Relaxed structures from a DFT study of Ti on W's site in free-standing monolayer 2H-WSe2

They can include metastable forms and reference structures, such as a clean host or a free molecule. Learned potentials proposed many of the starting structures, and made any amorphous part.

A slab (Se72TiW35, charge +1, net moment 1 μB), relaxed in HSE06:
108
Lattice="19.7233 0 0 -9.8616 17.0809 0 0 0 19" pbc="T T F"
Se 6.579 1.899 7.837
Se 9.862 1.9 7.834
Se 13.144 1.899 7.838
Se 4.934 4.748 7.836
Se 8.219 4.745 7.838
Se 11.504 4.745 7.838
Se 14.789 4.748 7.838
Se -1.65 4.782 7.82
Se 1.649 4.783 7.819
Se -3.291 7.599 7.837
Se 0 7.602 7.84
Se 3.291 7.599 7.837
Se 6.576 7.591 7.834
Se 9.862 7.59 7.838
Se 13.147 7.59 7.834
Se -4.926 10.431 7.837
Se -1.641 10.44 7.834
Se 1.641 10.44 7.834
Se 4.926 10.432 7.837
Se 8.216 10.433 7.837
Se 11.506 10.433 7.838
Se -6.544 13.26 7.819
Se -3.278 13.28 7.841
Se 0 13.282 7.834
Se 3.278 13.28 7.841
Se 6.545 13.261 7.82
Se -4.894 16.118 7.819
Se -1.635 16.131 7.837
Se 1.635 16.131 7.837
Se 4.895 16.118 7.821
Se 0 1.936 7.864
Se 3.284 1.895 7.853
Se 16.439 1.896 7.852
Se 9.863 13.29 7.853
Se -8.183 16.112 7.864
Se 8.185 16.113 7.865
Ti 0.003 -0.002 9.501
W 9.861 0.005 9.5
W 8.222 2.845 9.5
W 11.501 2.846 9.5
W 14.788 2.849 9.501
W -1.658 2.924 9.5
W 1.656 2.926 9.5
W 4.936 2.851 9.499
W -3.289 5.703 9.5
W 0 5.699 9.5
W 3.289 5.701 9.5
W 6.575 5.697 9.5
W 9.861 5.694 9.5
W 13.148 5.698 9.5
W -1.647 8.548 9.5
W 1.647 8.548 9.5
W 4.935 8.538 9.5
W 8.215 8.538 9.5
W 11.508 8.537 9.5
W 14.788 8.538 9.5
W -6.568 11.382 9.5
W -3.282 11.38 9.5
W 0 11.387 9.5
W 3.282 11.381 9.5
W 6.568 11.381 9.5
W 9.861 11.381 9.5
W -8.155 14.183 9.5
W -4.927 14.232 9.5
W -1.634 14.233 9.5
W 1.635 14.233 9.5
W 4.926 14.231 9.501
W 8.156 14.184 9.501
W -6.499 17.052 9.5
W -3.279 17.078 9.5
W 3.278 17.078 9.501
W 6.5 17.054 9.501
Se 0.001 1.936 11.136
Se 3.284 1.895 11.147
Se 16.439 1.896 11.149
Se 9.863 13.289 11.148
Se -8.182 16.112 11.137
Se 8.186 16.112 11.137
Se 6.579 1.9 11.162
Se 9.861 1.9 11.166
Se 13.143 1.899 11.163
Se 4.934 4.748 11.162
Se 8.219 4.745 11.162
Se 11.504 4.746 11.162
Se 14.789 4.749 11.163
Se -1.65 4.783 11.18
Se 1.65 4.783 11.181
Se -3.291 7.599 11.163
Se 0 7.602 11.16
Se 3.291 7.598 11.163
Se 6.576 7.59 11.165
Se 9.862 7.59 11.162
Se 13.147 7.59 11.166
Se -4.926 10.431 11.163
Se -1.641 10.439 11.166
Se 1.641 10.439 11.166
Se 4.926 10.431 11.163
Se 8.216 10.433 11.163
Se 11.506 10.433 11.162
Se -6.544 13.26 11.181
Se -3.278 13.28 11.159
Se 0 13.282 11.166
Se 3.278 13.279 11.16
Se 6.545 13.261 11.181
Se -4.894 16.118 11.181
Se -1.635 16.131 11.163
Se 1.635 16.131 11.164
Se 4.895 16.118 11.181

A slab (Se72TiW35, net moment 2 μB), relaxed in HSE06:
108
Lattice="19.7233 0 0 -9.8616 17.0809 0 0 0 19" pbc="T T F"
Se 6.577 1.897 7.837
Se 9.862 1.898 7.836
Se 13.146 1.897 7.838
Se 4.932 4.746 7.839
Se 8.218 4.744 7.84
Se 11.505 4.744 7.84
Se 14.792 4.745 7.84
Se -1.648 4.784 7.819
Se 1.648 4.784 7.819
Se -3.291 7.6 7.838
Se 0 7.604 7.84
Se 3.291 7.6 7.838
Se 6.576 7.591 7.837
Se 9.862 7.589 7.837
Se 13.148 7.591 7.838
Se -4.927 10.435 7.834
Se -1.642 10.441 7.836
Se 1.643 10.441 7.836
Se 4.928 10.435 7.834
Se 8.216 10.434 7.841
Se 11.507 10.434 7.841
Se -6.569 13.275 7.842
Se -3.282 13.278 7.838
Se 0 13.283 7.835
Se 3.282 13.279 7.839
Se 6.569 13.275 7.842
Se 9.862 13.273 7.829
Se -8.189 16.119 7.85
Se -4.898 16.116 7.821
Se -1.637 16.129 7.839
Se 1.638 16.129 7.84
Se 4.898 16.116 7.822
Se 0 1.927 7.876
Se 3.279 1.89 7.858
Se 16.445 1.89 7.858
Se 8.189 16.119 7.85
W 9.862 0.002 9.5
W 13.143 -0.002 9.501
W 4.937 2.847 9.5
W 8.22 2.844 9.5
W 11.504 2.844 9.5
W 14.787 2.846 9.501
W -1.653 2.929 9.501
W 1.652 2.929 9.5
W -3.287 5.704 9.5
W 0 5.702 9.5
W 3.287 5.703 9.5
W 6.573 5.695 9.5
W 9.862 5.694 9.5
W 13.15 5.695 9.5
W -4.933 8.543 9.5
W -1.646 8.548 9.5
W 1.647 8.548 9.5
W 4.934 8.543 9.5
W 8.219 8.536 9.5
W 11.504 8.535 9.5
W -6.564 11.376 9.5
W -3.286 11.382 9.5
W 0 11.388 9.5
W 3.286 11.382 9.5
W 6.564 11.376 9.501
W 9.862 11.385 9.501
W -4.92 14.234 9.5
W -1.639 14.229 9.5
W 1.639 14.229 9.5
W 4.92 14.234 9.501
W 8.227 14.204 9.501
W 11.497 14.203 9.501
W -6.512 17.04 9.5
W 6.513 17.04 9.501
Ti 9.862 17.026 9.501
W -3.281 17.079 9.5
Se 0 1.927 11.125
Se 3.279 1.891 11.142
Se 16.445 1.891 11.144
Se 6.577 1.898 11.163
Se 9.862 1.898 11.164
Se 13.146 1.898 11.164
Se 4.932 4.746 11.161
Se 8.218 4.744 11.16
Se 11.505 4.744 11.16
Se 14.792 4.746 11.161
Se -1.648 4.784 11.181
Se 1.648 4.784 11.181
Se -3.291 7.601 11.162
Se 0 7.604 11.16
Se 3.291 7.6 11.162
Se 6.576 7.591 11.163
Se 9.862 7.589 11.163
Se 13.148 7.591 11.163
Se -4.927 10.435 11.166
Se -1.642 10.441 11.164
Se 1.643 10.441 11.164
Se 4.928 10.435 11.166
Se 8.216 10.433 11.16
Se 11.508 10.433 11.16
Se -6.569 13.274 11.159
Se -3.282 13.278 11.162
Se 0 13.282 11.165
Se 3.282 13.278 11.162
Se 6.569 13.274 11.159
Se 9.862 13.273 11.172
Se -8.189 16.119 11.151
Se -4.898 16.116 11.179
Se -1.638 16.129 11.161
Se 1.638 16.129 11.161
Se 4.898 16.116 11.18
Se 8.189 16.119 11.152

A slab (Se72TiW35), relaxed in HSE06:
108
Lattice="19.7233 0 0 -9.8616 17.0809 0 0 0 19" pbc="T T F"
Se 3.306 1.902 7.827
Se 6.583 1.899 7.839
Se 9.864 1.897 7.836
Se 13.156 1.896 7.837
Se 4.935 4.75 7.841
Se 8.222 4.745 7.836
Se 11.51 4.742 7.842
Se 14.798 4.74 7.837
Se -1.642 4.798 7.807
Se 1.653 4.76 7.842
Se -3.29 7.601 7.842
Se 0.004 7.605 7.838
Se 3.29 7.6 7.832
Se 6.576 7.59 7.839
Se 9.863 7.587 7.836
Se 13.151 7.59 7.836
Se -4.93 10.44 7.835
Se -1.646 10.444 7.835
Se 1.64 10.44 7.837
Se 4.925 10.431 7.831
Se 8.216 10.432 7.84
Se 11.509 10.43 7.838
Se -6.58 13.283 7.843
Se -3.291 13.287 7.838
Se -0.006 13.284 7.834
Se 3.278 13.275 7.838
Se 6.566 13.269 7.841
Se 9.868 13.267 7.826
Se -8.206 16.125 7.805
Se -4.932 16.138 7.844
Se -1.645 16.131 7.835
Se 1.634 16.13 7.842
Se 4.885 16.104 7.807
Se 0.004 1.927 7.877
Se 16.474 1.876 7.875
Se 8.195 16.114 7.877
W 3.289 0.026 9.5
W 6.583 0 9.5
W 9.854 0.002 9.499
W 4.938 2.847 9.5
W 11.51 2.838 9.499
W 14.798 2.843 9.5
W 1.689 2.86 9.5
W 8.226 2.85 9.5
W -1.614 2.961 9.5
W -3.283 5.694 9.5
W -0.009 5.707 9.5
W 3.293 5.715 9.5
W 6.581 5.693 9.499
W 9.864 5.692 9.499
W 13.159 5.694 9.499
W 1.65 8.545 9.499
W 4.928 8.542 9.499
W 8.222 8.535 9.499
W 11.506 8.532 9.499
W 14.787 8.546 9.499
W -1.641 8.552 9.499
W -6.57 11.379 9.499
W -3.288 11.388 9.499
W -0.005 11.39 9.499
W 3.286 11.38 9.499
W 6.559 11.371 9.499
W 9.865 11.381 9.499
W -4.932 14.235 9.5
W -1.645 14.235 9.499
W 1.635 14.226 9.499
W 4.914 14.235 9.499
W 8.23 14.188 9.499
W 11.483 14.219 9.5
Ti -9.751 17.016 9.5
W 6.491 16.998 9.5
W 3.289 17.077 9.499
Se 0.004 1.927 11.123
Se 16.473 1.876 11.125
Se 8.194 16.113 11.123
Se 3.306 1.902 11.173
Se 6.583 1.899 11.161
Se 9.864 1.897 11.163
Se 13.155 1.896 11.162
Se 8.222 4.745 11.163
Se 11.51 4.742 11.157
Se 14.798 4.74 11.162
Se -1.643 4.799 11.192
Se 1.653 4.761 11.158
Se 4.935 4.75 11.159
Se -3.29 7.601 11.156
Se 0.004 7.605 11.161
Se 3.29 7.6 11.167
Se 6.576 7.59 11.16
Se 9.863 7.587 11.163
Se 13.15 7.59 11.163
Se -4.93 10.44 11.164
Se -1.646 10.444 11.164
Se 1.64 10.441 11.161
Se 4.925 10.432 11.167
Se 8.216 10.432 11.158
Se 11.509 10.43 11.16
Se -6.58 13.283 11.156
Se -3.29 13.287 11.161
Se -0.006 13.284 11.164
Se 3.278 13.275 11.161
Se 6.566 13.268 11.157
Se 9.867 13.266 11.173
Se -8.206 16.124 11.195
Se -4.931 16.138 11.156
Se -1.645 16.13 11.164
Se 1.634 16.129 11.156
Se 4.885 16.104 11.192

A slab (Se72TiW35), relaxed in HSE06:
108
Lattice="19.7233 0 0 -9.8616 17.0809 0 0 0 19" pbc="T T F"
Se 6.578 1.897 7.837
Se 9.862 1.898 7.836
Se 13.146 1.897 7.837
Se 4.932 4.746 7.839
Se 8.218 4.744 7.84
Se 11.505 4.744 7.84
Se 14.792 4.746 7.839
Se -1.648 4.783 7.819
Se 1.648 4.783 7.819
Se -3.291 7.6 7.838
Se 0 7.603 7.841
Se 3.291 7.6 7.838
Se 6.576 7.591 7.837
Se 9.862 7.589 7.837
Se 13.148 7.591 7.838
Se -4.927 10.435 7.834
Se -1.642 10.441 7.836
Se 1.643 10.441 7.836
Se 4.928 10.435 7.834
Se 8.216 10.433 7.84
Se 11.507 10.433 7.84
Se -6.569 13.274 7.842
Se -3.282 13.278 7.838
Se 0 13.282 7.835
Se 3.282 13.278 7.838
Se 6.569 13.274 7.841
Se 9.862 13.273 7.829
Se -8.189 16.118 7.85
Se -4.898 16.116 7.821
Se -1.638 16.129 7.839
Se 1.638 16.129 7.839
Se 4.899 16.116 7.822
Se 8.19 16.119 7.849
Se 0 1.924 7.876
Se 3.279 1.891 7.857
Se 16.444 1.891 7.857
W 9.862 0.002 9.5
W 4.936 2.846 9.5
W 8.22 2.844 9.5
W 11.503 2.844 9.5
W 14.787 2.846 9.5
W -1.655 2.929 9.5
W 1.654 2.93 9.5
W -3.287 5.703 9.5
W 0 5.701 9.5
W 3.287 5.703 9.5
W 6.573 5.695 9.5
W 9.862 5.694 9.5
W 13.15 5.695 9.5
W -4.933 8.543 9.5
W -1.646 8.548 9.5
W 1.647 8.548 9.5
W 4.933 8.543 9.5
W 8.219 8.535 9.5
W 11.504 8.535 9.5
W -6.564 11.376 9.5
W -3.286 11.382 9.5
W 0 11.388 9.5
W 3.286 11.382 9.5
W 6.564 11.376 9.5
W 9.862 11.385 9.5
W -4.92 14.233 9.5
W -1.639 14.229 9.5
W 1.639 14.229 9.5
W 4.92 14.233 9.5
W 8.226 14.203 9.5
W 11.498 14.202 9.5
W -6.512 17.041 9.5
W 6.513 17.042 9.5
Ti 9.862 17.025 9.5
W -3.281 17.079 9.5
W 3.281 17.079 9.5
Se 0 1.924 11.124
Se 3.279 1.891 11.143
Se 16.444 1.891 11.143
Se 6.578 1.897 11.163
Se 9.862 1.898 11.164
Se 13.146 1.897 11.163
Se 4.932 4.746 11.161
Se 8.218 4.744 11.16
Se 11.505 4.744 11.16
Se 14.792 4.746 11.161
Se -1.647 4.783 11.181
Se 1.648 4.783 11.181
Se -3.291 7.6 11.162
Se 0 7.603 11.159
Se 3.291 7.6 11.162
Se 6.576 7.591 11.163
Se 9.862 7.589 11.163
Se 13.148 7.591 11.163
Se -4.927 10.435 11.166
Se -1.642 10.441 11.164
Se 1.643 10.441 11.164
Se 4.927 10.435 11.166
Se 8.216 10.433 11.16
Se 11.507 10.433 11.16
Se -6.569 13.274 11.159
Se -3.282 13.278 11.162
Se 0 13.282 11.165
Se 3.282 13.278 11.162
Se 6.569 13.274 11.159
Se 9.862 13.273 11.171
Se -8.189 16.119 11.151
Se -4.898 16.116 11.179
Se -1.637 16.129 11.161
Se 1.638 16.129 11.161
Se 4.899 16.116 11.179
Se 8.19 16.119 11.151

A slab (Se72TiW35, charge +2, net moment 2 μB), relaxed in HSE06:
108
Lattice="19.7233 0 0 -9.8616 17.0809 0 0 0 19" pbc="T T F"
Se 6.581 1.898 7.836
Se 9.86 1.898 7.831
Se 13.144 1.901 7.837
Se 4.933 4.747 7.835
Se 8.219 4.747 7.837
Se 11.506 4.744 7.837
Se 14.787 4.746 7.837
Se -1.649 4.787 7.815
Se 1.652 4.783 7.816
Se -3.289 7.598 7.836
Se -0.001 7.601 7.84
Se 3.291 7.6 7.836
Se 6.578 7.589 7.832
Se 9.86 7.589 7.837
Se 13.147 7.593 7.831
Se -4.928 10.431 7.835
Se -1.641 10.442 7.831
Se 1.643 10.439 7.831
Se 4.925 10.43 7.836
Se 8.217 10.435 7.835
Se 11.508 10.432 7.836
Se -6.544 13.262 7.817
Se -3.276 13.279 7.84
Se -0.002 13.28 7.831
Se 3.278 13.281 7.84
Se 6.545 13.258 7.816
Se -4.896 16.117 7.817
Se -1.636 16.133 7.835
Se 1.637 16.13 7.836
Se 4.891 16.115 7.815
Se -0.002 1.936 7.863
Se 3.282 1.897 7.853
Se 16.446 1.892 7.853
Se 9.86 13.289 7.853
Se -8.182 16.111 7.86
Se 8.182 16.114 7.863
W 9.863 0.005 9.5
W 13.143 0 9.5
W 4.939 2.85 9.5
W 8.224 2.847 9.5
W 11.497 2.843 9.5
W 14.792 2.846 9.5
W -1.654 2.936 9.5
W 1.652 2.929 9.5
W -3.291 5.698 9.5
W 0.003 5.695 9.5
W 3.29 5.702 9.5
W 6.572 5.696 9.5
W 9.864 5.692 9.5
W 13.149 5.702 9.5
W 1.645 8.548 9.5
W 4.939 8.535 9.5
W 8.215 8.541 9.5
W 11.507 8.535 9.5
W 14.789 8.536 9.5
W -1.647 8.553 9.5
W -6.568 11.385 9.5
W -3.283 11.378 9.5
W 0.002 11.385 9.5
W 3.282 11.382 9.5
W 6.568 11.381 9.5
W 9.863 11.377 9.5
W -8.156 14.184 9.5
W -4.926 14.231 9.5
W -1.633 14.235 9.5
W 1.631 14.23 9.5
W 4.931 14.23 9.5
W 8.152 14.185 9.5
W 6.492 17.045 9.5
Ti -9.855 17.076 9.5
W -6.5 17.051 9.5
W -3.283 17.076 9.5
Se -0.002 1.936 11.136
Se 3.282 1.897 11.146
Se 16.446 1.892 11.147
Se 9.86 13.289 11.147
Se -8.182 16.111 11.14
Se 8.183 16.114 11.137
Se 6.581 1.898 11.164
Se 9.859 1.898 11.169
Se 13.144 1.901 11.163
Se 4.933 4.747 11.165
Se 8.219 4.747 11.163
Se 11.506 4.744 11.163
Se 14.787 4.746 11.163
Se -1.649 4.787 11.185
Se 1.652 4.783 11.184
Se -3.289 7.598 11.163
Se -0.001 7.601 11.16
Se 3.291 7.6 11.164
Se 6.578 7.589 11.168
Se 9.86 7.589 11.163
Se 13.147 7.593 11.169
Se -4.928 10.431 11.164
Se -1.641 10.442 11.169
Se 1.643 10.439 11.168
Se 4.925 10.43 11.164
Se 8.217 10.435 11.165
Se 11.508 10.432 11.164
Se -6.544 13.262 11.183
Se -3.276 13.279 11.16
Se -0.002 13.28 11.169
Se 3.278 13.281 11.16
Se 6.545 13.258 11.184
Se -4.896 16.117 11.183
Se -1.636 16.133 11.164
Se 1.637 16.13 11.164
Se 4.891 16.115 11.185

A slab (Se72TiW35, charge -1, net moment 1 μB), relaxed in r2SCAN+rVV10:
108
Lattice="19.7951 0 0 -9.8975 17.143 0 0 0 19" pbc="T T F"
Se 3.305 1.904 7.833
Se 6.601 1.903 7.837
Se 9.899 1.903 7.835
Se 13.201 1.902 7.836
Se -1.648 4.796 7.819
Se 1.655 4.775 7.835
Se 4.949 4.764 7.838
Se 8.249 4.761 7.836
Se 11.55 4.76 7.838
Se 14.851 4.76 7.836
Se -3.299 7.626 7.837
Se 0.003 7.628 7.835
Se 3.3 7.624 7.832
Se 6.599 7.618 7.837
Se 9.899 7.618 7.835
Se 13.199 7.618 7.835
Se -4.945 10.476 7.833
Se -1.649 10.478 7.833
Se 1.648 10.477 7.834
Se 4.944 10.472 7.832
Se 8.247 10.474 7.838
Se 11.55 10.474 7.837
Se -6.594 13.328 7.836
Se -3.297 13.332 7.835
Se -0.002 13.331 7.833
Se 3.293 13.326 7.835
Se 6.59 13.321 7.834
Se 9.901 13.329 7.833
Se -8.23 16.18 7.827
Se -4.942 16.189 7.836
Se -1.648 16.187 7.833
Se 1.643 16.187 7.836
Se 4.92 16.172 7.818
Se 0.002 1.927 7.858
Se 16.516 1.893 7.858
Se 8.229 16.177 7.857
W 3.319 0.008 9.501
W -1.637 2.929 9.5
W 1.674 2.878 9.501
W 4.95 2.856 9.501
W 8.252 2.857 9.5
W 11.55 2.852 9.5
W 14.849 2.855 9.5
W -3.297 5.721 9.5
W -0.002 5.726 9.501
W 3.301 5.729 9.5
W 6.601 5.714 9.5
W 9.899 5.713 9.5
W 13.202 5.714 9.5
W -4.949 8.574 9.5
W -1.647 8.578 9.5
W 1.653 8.576 9.5
W 4.946 8.573 9.5
W 8.249 8.569 9.5
W 11.549 8.568 9.5
W -6.59 11.423 9.5
W -3.296 11.427 9.5
W -0.001 11.429 9.5
W 3.297 11.423 9.5
W 6.586 11.42 9.5
W 9.899 11.427 9.5
W -4.943 14.282 9.5
W -1.647 14.284 9.5
W 1.645 14.28 9.5
W 4.938 14.281 9.5
W 8.242 14.254 9.5
W 11.55 14.264 9.501
Ti -9.846 17.112 9.501
W -3.291 17.138 9.5
W -0.003 17.141 9.5
W 3.295 17.137 9.5
W 6.542 17.096 9.5
Se 0.002 1.926 11.143
Se 16.516 1.892 11.142
Se 8.229 16.177 11.144
Se 3.305 1.904 11.168
Se 6.602 1.903 11.163
Se 9.899 1.903 11.165
Se 13.201 1.902 11.164
Se -1.649 4.796 11.182
Se 1.655 4.775 11.166
Se 4.95 4.764 11.163
Se 8.25 4.761 11.165
Se 11.55 4.76 11.162
Se 14.85 4.759 11.164
Se -3.299 7.626 11.163
Se 0.003 7.628 11.165
Se 3.301 7.625 11.168
Se 6.599 7.619 11.164
Se 9.899 7.618 11.165
Se 13.199 7.618 11.165
Se -4.945 10.476 11.167
Se -1.649 10.479 11.167
Se 1.648 10.477 11.166
Se 4.944 10.472 11.168
Se 8.246 10.474 11.163
Se 11.55 10.474 11.163
Se -6.593 13.328 11.165
Se -3.297 13.332 11.165
Se -0.002 13.331 11.166
Se 3.293 13.326 11.164
Se 6.59 13.321 11.166
Se 9.9 13.328 11.168
Se -8.23 16.18 11.174
Se -4.941 16.189 11.165
Se -1.648 16.187 11.167
Se 1.643 16.187 11.163
Se 4.919 16.172 11.181

A slab (Se72TiW35, charge -1, net moment 1 μB), relaxed in HSE06:
108
Lattice="19.7233 0 0 -9.8616 17.0809 0 0 0 19" pbc="T T F"
Se 3.295 1.898 7.835
Se 6.578 1.897 7.84
Se 9.863 1.897 7.838
Se 13.152 1.895 7.839
Se 4.931 4.747 7.84
Se 8.219 4.744 7.838
Se 11.508 4.743 7.841
Se 14.796 4.743 7.839
Se -1.643 4.781 7.82
Se 1.649 4.757 7.837
Se -3.288 7.6 7.84
Se 0.003 7.601 7.839
Se 3.288 7.597 7.835
Se 6.575 7.591 7.84
Se 9.862 7.59 7.839
Se 13.15 7.591 7.838
Se -4.929 10.439 7.837
Se -1.644 10.441 7.837
Se 1.641 10.44 7.838
Se 4.926 10.435 7.835
Se 8.216 10.436 7.841
Se 11.507 10.436 7.84
Se -6.572 13.281 7.839
Se -3.287 13.285 7.839
Se -0.003 13.283 7.837
Se 3.281 13.278 7.839
Se 6.567 13.275 7.838
Se 9.865 13.278 7.836
Se -8.203 16.123 7.829
Se -4.925 16.131 7.838
Se -1.643 16.129 7.837
Se 1.636 16.128 7.84
Se 4.899 16.113 7.82
Se 0.001 1.918 7.863
Se 16.456 1.886 7.864
Se 8.201 16.121 7.863
W 3.307 0.01 9.499
W 9.858 -0.001 9.5
W 4.934 2.847 9.499
W 8.222 2.847 9.5
W 11.507 2.842 9.5
W 14.792 2.847 9.5
W -1.632 2.926 9.5
W 1.673 2.866 9.499
W -3.285 5.701 9.5
W -0.003 5.706 9.5
W 3.288 5.708 9.499
W 6.577 5.694 9.499
W 9.862 5.693 9.5
W 13.154 5.694 9.5
W -4.932 8.544 9.5
W -1.642 8.548 9.5
W 1.647 8.545 9.5
W 4.928 8.542 9.5
W 8.219 8.538 9.5
W 11.507 8.537 9.5
W -6.567 11.383 9.5
W -3.285 11.386 9.5
W -0.002 11.388 9.5
W 3.284 11.382 9.5
W 6.562 11.379 9.5
W 9.863 11.384 9.5
W -4.928 14.232 9.5
W -1.642 14.233 9.5
W 1.638 14.228 9.5
W 4.918 14.231 9.5
W 8.216 14.199 9.5
W 11.506 14.212 9.5
Ti -9.805 17.049 9.5
W 6.512 17.031 9.5
W -3.28 17.077 9.5
W 3.282 17.075 9.5
Se 0.002 1.918 11.136
Se 16.456 1.887 11.136
Se 8.202 16.121 11.137
Se 3.295 1.898 11.164
Se 6.578 1.897 11.159
Se 9.862 1.897 11.161
Se 13.152 1.895 11.161
Se 4.931 4.747 11.158
Se 8.219 4.744 11.161
Se 11.508 4.743 11.158
Se 14.796 4.744 11.161
Se -1.643 4.782 11.18
Se 1.649 4.756 11.161
Se -3.288 7.6 11.159
Se 0.003 7.601 11.161
Se 3.288 7.597 11.164
Se 6.574 7.591 11.16
Se 9.862 7.59 11.161
Se 13.15 7.591 11.161
Se -4.929 10.439 11.163
Se -1.644 10.441 11.163
Se 1.641 10.44 11.162
Se 4.926 10.434 11.164
Se 8.216 10.436 11.159
Se 11.507 10.436 11.159
Se -6.571 13.281 11.161
Se -3.287 13.285 11.161
Se -0.003 13.283 11.163
Se 3.28 13.278 11.161
Se 6.567 13.275 11.162
Se 9.865 13.278 11.165
Se -8.202 16.123 11.171
Se -4.926 16.132 11.161
Se -1.643 16.129 11.163
Se 1.636 16.128 11.16
Se 4.899 16.113 11.18

A slab (Se72TiW35, charge -2), relaxed in r2SCAN+rVV10:
108
Lattice="19.7951 0 0 -9.8975 17.143 0 0 0 19" pbc="T T F"
Se 0.001 1.915 7.841
Se 3.295 1.902 7.84
Se 6.598 1.901 7.837
Se 9.898 1.902 7.836
Se 13.199 1.901 7.838
Se 16.501 1.901 7.841
Se -1.65 4.771 7.83
Se 1.649 4.77 7.831
Se 4.945 4.761 7.837
Se 8.247 4.761 7.836
Se 11.548 4.761 7.837
Se 14.849 4.761 7.837
Se -3.298 7.623 7.834
Se -0.001 7.623 7.835
Se 3.297 7.622 7.834
Se 6.596 7.62 7.836
Se 9.897 7.62 7.836
Se 13.198 7.62 7.836
Se -4.945 10.476 7.834
Se -1.648 10.477 7.834
Se 1.648 10.477 7.834
Se 4.944 10.476 7.834
Se 8.245 10.479 7.838
Se 11.548 10.479 7.838
Se -6.59 13.329 7.831
Se -3.295 13.331 7.835
Se 0 13.331 7.834
Se 3.296 13.331 7.836
Se 6.59 13.329 7.832
Se 9.898 13.339 7.84
Se -8.238 16.186 7.841
Se -4.941 16.185 7.83
Se -1.647 16.186 7.834
Se 1.647 16.186 7.835
Se 4.941 16.185 7.832
Se 8.239 16.185 7.843
Ti 0 0 9.5
W -1.658 2.882 9.499
W 1.659 2.881 9.499
W 4.948 2.856 9.499
W 8.249 2.855 9.499
W 11.547 2.855 9.5
W 14.848 2.856 9.5
W -3.295 5.724 9.499
W 0 5.722 9.499
W 3.295 5.723 9.499
W 6.596 5.715 9.499
W 9.897 5.714 9.499
W 13.198 5.715 9.499
W -4.945 8.574 9.499
W -1.649 8.576 9.499
W 1.648 8.575 9.499
W 4.944 8.573 9.499
W 8.246 8.572 9.499
W 11.548 8.572 9.499
W -6.588 11.427 9.499
W -3.295 11.426 9.499
W 0 11.428 9.499
W 3.295 11.426 9.5
W 6.586 11.427 9.5
W 9.896 11.431 9.5
W -8.231 14.266 9.5
W -4.941 14.282 9.499
W -1.645 14.282 9.499
W 1.646 14.282 9.5
W 4.941 14.282 9.501
W 8.232 14.264 9.501
W -6.571 17.138 9.5
W -3.293 17.134 9.499
W 0 17.138 9.5
W 3.293 17.134 9.501
W 6.571 17.137 9.501
Se 0 1.915 11.158
Se 3.296 1.902 11.159
Se 6.598 1.901 11.161
Se 9.898 1.902 11.163
Se 13.199 1.901 11.162
Se 16.501 1.902 11.159
Se -1.649 4.771 11.168
Se 1.649 4.77 11.167
Se 4.945 4.761 11.161
Se 8.247 4.761 11.162
Se 11.548 4.761 11.162
Se 14.849 4.762 11.162
Se -3.298 7.623 11.164
Se -0.001 7.623 11.163
Se 3.297 7.622 11.164
Se 6.596 7.62 11.162
Se 9.897 7.62 11.162
Se 13.198 7.62 11.162
Se -4.945 10.475 11.164
Se -1.648 10.477 11.164
Se 1.647 10.476 11.164
Se 4.944 10.475 11.165
Se 8.245 10.479 11.162
Se 11.549 10.479 11.161
Se -6.59 13.329 11.168
Se -3.295 13.33 11.164
Se 0 13.33 11.165
Se 3.295 13.33 11.165
Se 6.59 13.329 11.169
Se 9.898 13.338 11.16
Se -8.238 16.186 11.159
Se -4.941 16.185 11.169
Se -1.647 16.186 11.165
Se 1.646 16.186 11.165
Se 4.94 16.185 11.17
Se 8.24 16.185 11.158
